Relaxed structures from a DFT study of atomic O adsorbed on Mo(110) precovered with 2.9 (CH3)3CN per nm²

They can include metastable forms and reference structures, such as a clean host or a free molecule. Learned potentials proposed many of the starting structures, and made any amorphous part.

A slab (C20H45Mo100N5O), relaxed in rev-vdW-DF2 with the first 50 atoms held:
171
Lattice="13.6343 0 0 -4.5448 12.8545 0 0 0 25" pbc="T T F"
Mo 0 0 6
Mo 2.727 0 6
Mo 5.454 0 6
Mo 8.181 0 6
Mo 10.907 0 6
Mo -0.909 2.571 6
Mo 1.818 2.571 6
Mo 4.545 2.571 6
Mo 7.272 2.571 6
Mo 9.998 2.571 6
Mo -1.818 5.142 6
Mo 0.909 5.142 6
Mo 3.636 5.142 6
Mo 6.363 5.142 6
Mo 9.089 5.142 6
Mo -2.727 7.713 6
Mo 0 7.713 6
Mo 2.727 7.713 6
Mo 5.454 7.713 6
Mo 8.181 7.713 6
Mo -3.636 10.284 6
Mo -0.909 10.284 6
Mo 1.818 10.284 6
Mo 4.545 10.284 6
Mo 7.272 10.284 6
Mo 0.909 1.286 8.226
Mo 3.636 1.286 8.226
Mo 6.363 1.286 8.226
Mo 9.089 1.286 8.226
Mo 11.816 1.286 8.226
Mo 0 3.856 8.226
Mo 2.727 3.856 8.226
Mo 5.454 3.856 8.226
Mo 8.181 3.856 8.226
Mo 10.907 3.856 8.226
Mo -0.909 6.427 8.226
Mo 1.818 6.427 8.226
Mo 4.545 6.427 8.226
Mo 7.272 6.427 8.226
Mo 9.999 6.427 8.226
Mo -1.818 8.998 8.226
Mo 0.909 8.998 8.226
Mo 3.636 8.998 8.226
Mo 6.363 8.998 8.226
Mo 9.089 8.998 8.226
Mo -2.727 11.569 8.226
Mo 0 11.569 8.226
Mo 2.727 11.569 8.226
Mo 5.454 11.569 8.226
Mo 8.181 11.569 8.226
Mo 10.015 2.579 10.448
Mo 6.388 5.127 10.379
Mo 0.907 5.154 10.429
Mo -3.627 10.291 10.424
Mo 1.827 10.284 10.405
Mo -1.828 12.84 10.416
Mo 6.345 12.84 10.45
Mo 8.182 0.012 10.481
Mo 13.618 0.003 10.466
Mo 1.819 2.575 10.477
Mo 4.546 2.564 10.464
Mo 7.284 2.575 10.476
Mo 12.718 2.574 10.475
Mo -1.806 5.125 10.452
Mo 3.639 5.14 10.47
Mo 9.091 5.142 10.457
Mo -2.727 7.71 10.486
Mo 0.001 7.702 10.487
Mo 2.724 7.729 10.473
Mo 5.465 7.71 10.467
Mo 8.184 7.723 10.462
Mo -0.897 10.278 10.459
Mo 4.524 10.297 10.456
Mo 7.273 10.282 10.465
Mo 0.901 12.849 10.478
Mo 0.993 1.238 12.578
Mo 6.353 1.285 12.609
Mo 8.18 3.832 12.589
Mo 2.692 3.856 12.627
Mo 5.486 3.876 12.638
Mo 10.895 3.88 12.632
Mo 4.646 6.368 12.569
Mo 7.264 6.397 12.631
Mo 10.063 6.368 12.575
Mo 6.347 9.041 12.616
Mo 0.852 9.078 12.635
Mo 2.704 11.485 12.649
Mo -2.729 11.564 12.568
Mo -0.013 11.601 12.584
Mo 5.476 11.556 12.636
Mo 8.173 11.598 12.577
Mo 3.632 1.288 12.672
Mo 9.077 1.26 12.658
Mo 11.83 1.3 12.655
Mo 0.017 3.915 12.665
Mo 1.882 6.367 12.676
Mo -0.838 6.488 12.685
Mo -1.904 9.037 12.651
Mo 3.594 8.965 12.655
Mo 9.089 8.979 12.665
O 3.313 7.295 13.82
N 4.13 2.904 13.933
N 12.299 2.915 13.928
N 7.683 8.002 13.915
N 4.035 12.48 13.936
N -0.507 8.182 13.966
H 9.527 6.667 15.303
C 4.169 2.916 15.426
C 12.346 2.932 15.423
C 7.718 7.883 15.403
H 0.174 10.395 15.418
H 2.402 10.862 15.439
C 3.959 12.383 15.431
H 11.724 0.833 15.535
H 6.022 1.802 15.489
H 10.165 3.124 15.525
H 2.62 4.457 15.546
H -0.118 4.771 15.502
H 8.028 5.723 15.481
H 5.843 6.784 15.534
C -0.405 8.287 15.456
H 1.781 8.395 15.51
H 4.809 10.387 15.514
H 1.772 12.526 15.525
H -0.16 1.081 15.64
H 8.106 1.663 15.643
H 2.297 1.797 15.601
H 0.85 3.28 15.568
H 6.251 3.57 15.552
H 11.044 4.657 15.635
H 4.279 5.085 15.59
H 1.133 6.742 15.585
H 5.647 8.546 15.621
H 9.368 9.3 15.611
H -1.577 10.126 15.584
H 6.026 11.691 15.568
H 3.756 0.786 15.659
H 7.754 10.038 15.722
H -1.465 6.41 15.753
C 8.539 6.648 15.796
H -2.495 7.86 15.818
H 9.805 1.197 15.851
C 12.5 1.498 15.946
C 5.613 2.74 15.9
C 11.064 3.6 15.94
C -0.085 3.747 15.905
C 3.633 4.262 15.932
C 6.288 7.709 15.932
C 0.965 7.78 15.92
C -0.586 9.75 15.888
C 5.023 11.39 15.913
C 2.584 11.864 15.866
C 3.33 1.753 15.976
C 8.346 9.152 15.998
C 8.773 0.895 16.057
C -1.515 7.453 16.097
H 8.701 6.608 16.885
H 12.439 1.472 17.046
H 5.665 2.684 16.999
H 11.015 3.555 17.041
H -0.07 3.804 17.007
H 3.596 4.275 17.033
H 6.288 7.658 17.033
H 1.031 7.801 17.02
H -0.494 9.838 16.982
H 5.034 11.336 17.014
H 2.534 11.784 16.964
H 3.306 1.779 17.078
H 8.394 9.085 17.096
H 8.637 0.858 17.151
H -1.427 7.465 17.195

A slab (C20H45Mo100N5O), relaxed in rev-vdW-DF2 with the first 50 atoms held:
171
Lattice="13.6343 0 0 -4.5448 12.8545 0 0 0 25" pbc="T T F"
Mo 0 0 6
Mo 2.727 0 6
Mo 5.454 0 6
Mo 8.181 0 6
Mo 10.907 0 6
Mo -0.909 2.571 6
Mo 1.818 2.571 6
Mo 4.545 2.571 6
Mo 7.272 2.571 6
Mo 9.998 2.571 6
Mo -1.818 5.142 6
Mo 0.909 5.142 6
Mo 3.636 5.142 6
Mo 6.363 5.142 6
Mo 9.089 5.142 6
Mo -2.727 7.713 6
Mo 0 7.713 6
Mo 2.727 7.713 6
Mo 5.454 7.713 6
Mo 8.181 7.713 6
Mo -3.636 10.284 6
Mo -0.909 10.284 6
Mo 1.818 10.284 6
Mo 4.545 10.284 6
Mo 7.272 10.284 6
Mo 0.909 1.286 8.226
Mo 3.636 1.286 8.226
Mo 6.363 1.286 8.226
Mo 9.089 1.286 8.226
Mo 11.816 1.286 8.226
Mo 0 3.856 8.226
Mo 2.727 3.856 8.226
Mo 5.454 3.856 8.226
Mo 8.181 3.856 8.226
Mo 10.907 3.856 8.226
Mo -0.909 6.427 8.226
Mo 1.818 6.427 8.226
Mo 4.545 6.427 8.226
Mo 7.272 6.427 8.226
Mo 9.999 6.427 8.226
Mo -1.818 8.998 8.226
Mo 0.909 8.998 8.226
Mo 3.636 8.998 8.226
Mo 6.363 8.998 8.226
Mo 9.089 8.998 8.226
Mo -2.727 11.569 8.226
Mo 0 11.569 8.226
Mo 2.727 11.569 8.226
Mo 5.454 11.569 8.226
Mo 8.181 11.569 8.226
Mo 10.028 2.581 10.439
Mo 6.388 5.119 10.388
Mo 0.905 5.152 10.425
Mo -3.627 10.294 10.422
Mo 1.826 10.27 10.396
Mo 4.524 10.292 10.447
Mo -1.818 12.844 10.423
Mo 6.346 12.835 10.445
Mo 8.177 0.018 10.467
Mo 13.622 0.004 10.466
Mo 1.821 2.574 10.477
Mo 4.553 2.561 10.48
Mo 7.282 2.568 10.486
Mo 12.721 2.572 10.474
Mo -1.804 5.129 10.453
Mo 3.641 5.139 10.468
Mo 9.088 5.142 10.46
Mo 0 7.699 10.488
Mo 2.727 7.723 10.474
Mo 5.466 7.703 10.467
Mo 8.181 7.724 10.465
Mo 10.906 7.71 10.483
Mo -0.897 10.278 10.46
Mo 7.267 10.287 10.468
Mo 0.908 12.851 10.489
Mo 0.998 1.233 12.571
Mo 9.132 1.271 12.632
Mo 8.174 3.842 12.583
Mo 2.679 3.865 12.618
Mo 10.903 3.888 12.624
Mo 4.651 6.364 12.566
Mo 7.262 6.404 12.647
Mo 10.061 6.369 12.575
Mo -1.905 9.036 12.645
Mo 6.345 9.047 12.615
Mo 0.851 9.064 12.634
Mo 2.695 11.461 12.613
Mo 5.481 11.534 12.609
Mo -2.726 11.57 12.571
Mo -0.018 11.6 12.582
Mo 8.179 11.597 12.575
Mo 6.442 1.215 12.701
Mo 3.675 1.303 12.694
Mo 11.816 1.3 12.672
Mo 5.49 3.849 12.654
Mo 0.012 3.902 12.671
Mo 1.882 6.358 12.677
Mo -0.836 6.481 12.685
Mo 3.606 8.964 12.661
Mo 9.086 8.979 12.663
O 3.303 7.294 13.819
N 7.923 0.103 13.921
N 12.286 2.908 13.938
N 4.077 2.962 13.945
N 7.67 8.029 13.923
N -0.519 8.179 13.962
H 5.525 11.879 15.122
H 4.216 10.654 15.291
C 12.287 2.915 15.434
C 4.071 3.034 15.437
H 2.423 4.477 15.443
C 7.666 7.977 15.415
H -0.066 10.438 15.425
C 3.524 12.723 15.399
H 11.512 0.867 15.527
H 10.12 3.233 15.475
H -0.045 4.662 15.533
H 7.753 5.8 15.549
H 9.347 6.584 15.456
H 5.652 7.14 15.539
C -0.445 8.286 15.453
H 1.723 8.579 15.507
H 1.919 11.272 15.53
H 2.289 1.776 15.589
H 6.011 2.101 15.562
H 6.075 3.878 15.599
H 11.079 4.713 15.617
H 4.036 5.21 15.551
H 1.215 6.878 15.62
H 5.705 8.92 15.562
H 9.459 9.214 15.594
H -1.784 10.009 15.569
C 4.575 11.632 15.646
H 3.814 0.888 15.734
H 13.276 0.989 15.666
H 0.798 3.102 15.666
H -2.487 7.62 15.75
H 7.932 10.127 15.659
H 5.92 0.085 15.796
H 9.582 1.354 15.761
H 7.944 2.02 15.811
H -1.283 6.309 15.764
C 5.51 2.998 15.949
C 11.032 3.657 15.917
C 3.426 4.355 15.88
C 8.334 6.677 15.882
C 0.96 7.904 15.931
C 6.215 8.009 15.915
C -0.767 9.724 15.885
C 12.328 1.472 15.954
C 3.307 1.829 16.003
C -0.109 3.646 15.955
C 8.423 9.191 15.971
C 2.195 12.235 15.988
C 8.554 1.149 16.08
C -1.475 7.344 16.076
H 4.816 11.549 16.719
H 10.948 3.61 17.016
H 3.334 4.388 16.978
H 8.416 6.648 16.98
H 1.02 7.957 17.03
H 6.188 8 17.016
H -0.699 9.817 16.981
H 12.242 1.449 17.053
H 3.239 1.889 17.102
H 5.54 2.969 17.051
H -0.134 3.724 17.055
H 8.454 9.159 17.072
H 2.288 12.091 17.077
H 8.551 1.035 17.176
H -1.432 7.391 17.177

A slab (C20H45Mo100N5O), relaxed in rev-vdW-DF2 with the first 50 atoms held:
171
Lattice="13.6343 0 0 -4.5448 12.8545 0 0 0 25" pbc="T T F"
Mo 0 0 6
Mo 2.727 0 6
Mo 5.454 0 6
Mo 8.181 0 6
Mo 10.907 0 6
Mo -0.909 2.571 6
Mo 1.818 2.571 6
Mo 4.545 2.571 6
Mo 7.272 2.571 6
Mo 9.998 2.571 6
Mo -1.818 5.142 6
Mo 0.909 5.142 6
Mo 3.636 5.142 6
Mo 6.363 5.142 6
Mo 9.089 5.142 6
Mo -2.727 7.713 6
Mo 0 7.713 6
Mo 2.727 7.713 6
Mo 5.454 7.713 6
Mo 8.181 7.713 6
Mo -3.636 10.284 6
Mo -0.909 10.284 6
Mo 1.818 10.284 6
Mo 4.545 10.284 6
Mo 7.272 10.284 6
Mo 0.909 1.286 8.226
Mo 3.636 1.286 8.226
Mo 6.363 1.286 8.226
Mo 9.089 1.286 8.226
Mo 11.816 1.286 8.226
Mo 0 3.856 8.226
Mo 2.727 3.856 8.226
Mo 5.454 3.856 8.226
Mo 8.181 3.856 8.226
Mo 10.907 3.856 8.226
Mo -0.909 6.427 8.226
Mo 1.818 6.427 8.226
Mo 4.545 6.427 8.226
Mo 7.272 6.427 8.226
Mo 9.999 6.427 8.226
Mo -1.818 8.998 8.226
Mo 0.909 8.998 8.226
Mo 3.636 8.998 8.226
Mo 6.363 8.998 8.226
Mo 9.089 8.998 8.226
Mo -2.727 11.569 8.226
Mo 0 11.569 8.226
Mo 2.727 11.569 8.226
Mo 5.454 11.569 8.226
Mo 8.181 11.569 8.226
Mo 6.391 5.127 10.383
Mo 0.903 5.155 10.425
Mo -3.624 10.291 10.422
Mo 1.823 10.287 10.406
Mo 4.524 10.293 10.45
Mo -1.825 12.845 10.424
Mo 6.344 12.838 10.444
Mo 8.181 0.009 10.485
Mo 13.622 0.002 10.462
Mo 1.818 2.574 10.483
Mo 4.546 2.567 10.47
Mo 7.286 2.575 10.476
Mo 10.01 2.574 10.452
Mo 12.717 2.572 10.472
Mo -1.809 5.121 10.452
Mo 3.638 5.142 10.468
Mo 9.092 5.14 10.46
Mo -0.002 7.703 10.486
Mo 2.721 7.73 10.472
Mo 5.466 7.708 10.465
Mo 8.186 7.72 10.464
Mo 10.907 7.709 10.483
Mo -0.899 10.281 10.458
Mo 7.279 10.279 10.457
Mo 0.898 12.852 10.481
Mo 0.996 1.241 12.588
Mo 6.347 1.289 12.608
Mo 11.823 1.284 12.634
Mo 8.188 3.825 12.594
Mo 2.679 3.868 12.624
Mo 5.488 3.888 12.64
Mo 10.891 3.87 12.64
Mo 4.649 6.375 12.565
Mo 7.27 6.405 12.643
Mo 10.062 6.361 12.578
Mo -1.904 9.037 12.647
Mo 3.591 8.96 12.646
Mo 6.347 9.039 12.611
Mo 0.843 9.079 12.636
Mo 2.701 11.497 12.639
Mo 5.492 11.528 12.621
Mo -2.721 11.57 12.57
Mo -0.009 11.608 12.594
Mo 8.181 11.593 12.571
Mo 9.063 1.227 12.675
Mo 3.635 1.314 12.702
Mo 0.005 3.901 12.666
Mo 1.873 6.37 12.672
Mo -0.848 6.476 12.677
Mo 9.092 8.979 12.662
O 3.304 7.294 13.816
N 12.288 2.88 13.926
N 4.116 2.973 13.944
N 7.68 8.023 13.922
N 4.103 12.395 13.945
N -0.52 8.165 13.959
H 2.3 10.822 15.307
H 12.296 0.595 15.391
C 12.348 2.792 15.418
C 4.153 3.118 15.434
H 2.387 4.411 15.381
H 9.41 6.624 15.434
C 7.689 7.969 15.414
H 3.894 10.019 15.359
C 3.986 12.205 15.427
H 0.288 1.294 15.456
H 10.208 2.363 15.537
H 6.038 4.204 15.499
H 3.921 5.289 15.501
H 5.701 7.072 15.542
C -0.45 8.224 15.452
H 0.292 10.281 15.486
H 6.668 0.43 15.57
H 6.218 2.44 15.587
H 0.692 3.637 15.626
H -0.611 4.85 15.623
H 7.84 5.797 15.553
H -1.717 6.453 15.641
H 0.959 6.561 15.557
H 1.734 8.161 15.565
H 5.705 8.852 15.581
H 9.43 9.287 15.569
H -1.475 10.146 15.607
H 6.021 11.453 15.585
H 2.48 1.756 15.737
H 10.62 4.075 15.741
H 7.868 10.126 15.67
H 4.075 0.968 15.79
C 12.887 1.415 15.824
H 8.119 1.457 15.776
C 3.388 4.387 15.838
H -2.577 7.996 15.775
C 3.308 10.867 15.75
H 10.398 0.336 15.932
C 5.598 3.28 15.914
C 8.401 6.691 15.874
C 0.864 7.595 15.93
C 6.242 7.952 15.924
C -0.525 9.685 15.921
C 7.679 0.476 16.009
C 10.944 3.048 15.982
C -0.329 3.848 15.97
C -1.649 7.476 16.041
C 8.404 9.211 15.966
C 3.52 1.878 16.076
C 5.378 12.213 16.059
H 3.208 10.744 16.842
H 12.899 1.304 16.921
H 3.271 4.434 16.933
H 5.635 3.342 17.014
H 8.5 6.668 16.971
H 0.903 7.568 17.031
H 6.221 7.934 17.025
H -0.451 9.737 17.02
H 7.584 0.381 17.103
H 10.935 2.926 17.077
H -0.332 3.841 17.072
H -1.577 7.423 17.14
H 8.457 9.173 17.066
H 5.311 11.994 17.137
H 3.525 1.961 17.174

A slab (C20H45Mo100N5O), relaxed in rev-vdW-DF2 with the first 50 atoms held:
171
Lattice="13.6343 0 0 -4.5448 12.8545 0 0 0 25" pbc="T T F"
Mo 0 0 6
Mo 2.727 0 6
Mo 5.454 0 6
Mo 8.181 0 6
Mo 10.907 0 6
Mo -0.909 2.571 6
Mo 1.818 2.571 6
Mo 4.545 2.571 6
Mo 7.272 2.571 6
Mo 9.998 2.571 6
Mo -1.818 5.142 6
Mo 0.909 5.142 6
Mo 3.636 5.142 6
Mo 6.363 5.142 6
Mo 9.089 5.142 6
Mo -2.727 7.713 6
Mo 0 7.713 6
Mo 2.727 7.713 6
Mo 5.454 7.713 6
Mo 8.181 7.713 6
Mo -3.636 10.284 6
Mo -0.909 10.284 6
Mo 1.818 10.284 6
Mo 4.545 10.284 6
Mo 7.272 10.284 6
Mo 0.909 1.286 8.226
Mo 3.636 1.286 8.226
Mo 6.363 1.286 8.226
Mo 9.089 1.286 8.226
Mo 11.816 1.286 8.226
Mo 0 3.856 8.226
Mo 2.727 3.856 8.226
Mo 5.454 3.856 8.226
Mo 8.181 3.856 8.226
Mo 10.907 3.856 8.226
Mo -0.909 6.427 8.226
Mo 1.818 6.427 8.226
Mo 4.545 6.427 8.226
Mo 7.272 6.427 8.226
Mo 9.999 6.427 8.226
Mo -1.818 8.998 8.226
Mo 0.909 8.998 8.226
Mo 3.636 8.998 8.226
Mo 6.363 8.998 8.226
Mo 9.089 8.998 8.226
Mo -2.727 11.569 8.226
Mo 0 11.569 8.226
Mo 2.727 11.569 8.226
Mo 5.454 11.569 8.226
Mo 8.181 11.569 8.226
Mo -0.888 2.586 10.439
Mo 7.299 2.582 10.413
Mo 3.627 5.132 10.41
Mo 9.083 5.138 10.422
Mo -0.929 10.287 10.378
Mo 4.545 10.268 10.425
Mo 7.262 10.304 10.45
Mo 2.718 -0.001 10.487
Mo 5.442 0.012 10.461
Mo 1.821 2.559 10.49
Mo 4.547 2.57 10.485
Mo 10.015 2.566 10.463
Mo 0.931 5.131 10.451
Mo 6.352 5.142 10.457
Mo 11.81 5.147 10.454
Mo -0.007 7.717 10.466
Mo 2.733 7.691 10.476
Mo 5.455 7.72 10.484
Mo 8.181 7.716 10.484
Mo 10.901 7.704 10.464
Mo -3.638 10.288 10.464
Mo 1.818 10.284 10.477
Mo 3.637 12.849 10.483
Mo 9.083 12.85 10.455
Mo 6.373 12.853 10.47
Mo 6.399 1.285 12.646
Mo 9.001 1.332 12.617
Mo 11.808 1.277 12.63
Mo 5.458 3.826 12.572
Mo 10.916 3.823 12.573
Mo -0.043 3.892 12.614
Mo 8.197 3.859 12.564
Mo 4.606 6.343 12.638
Mo -0.887 6.386 12.608
Mo 7.362 6.381 12.646
Mo 1.866 6.46 12.649
Mo -1.805 9.013 12.639
Mo 0.812 9.061 12.585
Mo 9.02 9.062 12.582
Mo -0.047 11.527 12.625
Mo 2.805 11.541 12.618
Mo 5.438 11.505 12.646
Mo -2.742 11.598 12.592
Mo 8.187 11.558 12.65
Mo 3.707 1.243 12.709
Mo 0.948 1.329 12.67
Mo 2.75 3.894 12.653
Mo 10 6.451 12.664
Mo 6.31 8.934 12.679
Mo 3.583 9.049 12.679
O 2.16 8.127 13.825
N 5.167 0.173 13.938
N 1.317 3.016 13.939
N -2.215 7.401 13.921
N 6.747 12.548 13.92
N 5.975 7.25 13.963
H 2.978 12.416 15.044
H 1.948 10.929 15.129
H 9.381 1.042 15.309
C 1.349 3.147 15.428
H 5.084 5.13 15.426
H 1.793 5.29 15.433
C -2.215 7.465 15.412
H 9.671 8.774 15.438
H 4.763 11.357 15.392
C 6.573 12.582 15.406
C 0.876 12.815 15.4
H 10.92 1.913 15.5
H 3.235 4.239 15.476
H -0.495 4.282 15.547
C 5.903 7.155 15.455
H -0.247 8.409 15.538
H -2.409 9.636 15.531
H 2.987 1.772 15.591
H 6.856 5.191 15.569
H 9.698 6.128 15.583
H -0.203 6.631 15.562
H 3.725 7.27 15.588
H 4.536 8.853 15.588
H 6.272 10.445 15.6
H -0.392 11.066 15.598
C 2.122 11.935 15.556
H 13.126 0.49 15.722
H 1.403 0.988 15.733
H 6.612 1.764 15.652
H -0.728 2.527 15.653
H 11.266 5.307 15.681
H 7.255 8.86 15.686
C 10.373 1.008 15.804
C 2.203 4.352 15.844
H 8.037 7.277 15.787
H 8.461 11.575 15.797
H 4.881 2.024 15.934
C 5.921 5.68 15.886
C -0.765 7.511 15.915
C -2.948 8.734 15.867
C 5.755 11.374 15.869
H -1.256 12.588 15.889
C 1.976 1.885 16.01
C -0.072 3.351 15.957
C 10.724 6.217 15.976
C 4.611 7.814 15.951
C -0.303 12.071 16.045
C 5.702 1.31 16.08
C 7.133 7.834 16.063
C 7.952 12.517 16.067
H 2.403 11.804 16.614
H 10.204 1.043 16.892
H 2.235 4.439 16.943
H 5.833 5.602 16.982
H -0.74 7.522 17.017
H -3.035 8.767 16.965
H 5.615 11.395 16.963
H 2.056 1.936 17.108
H -0.071 3.421 17.057
H 10.675 6.261 17.076
H 4.583 7.83 17.052
H -0.134 11.954 17.127
H 5.856 1.17 17.162
H 7.06 7.865 17.162
H 7.863 12.568 17.164
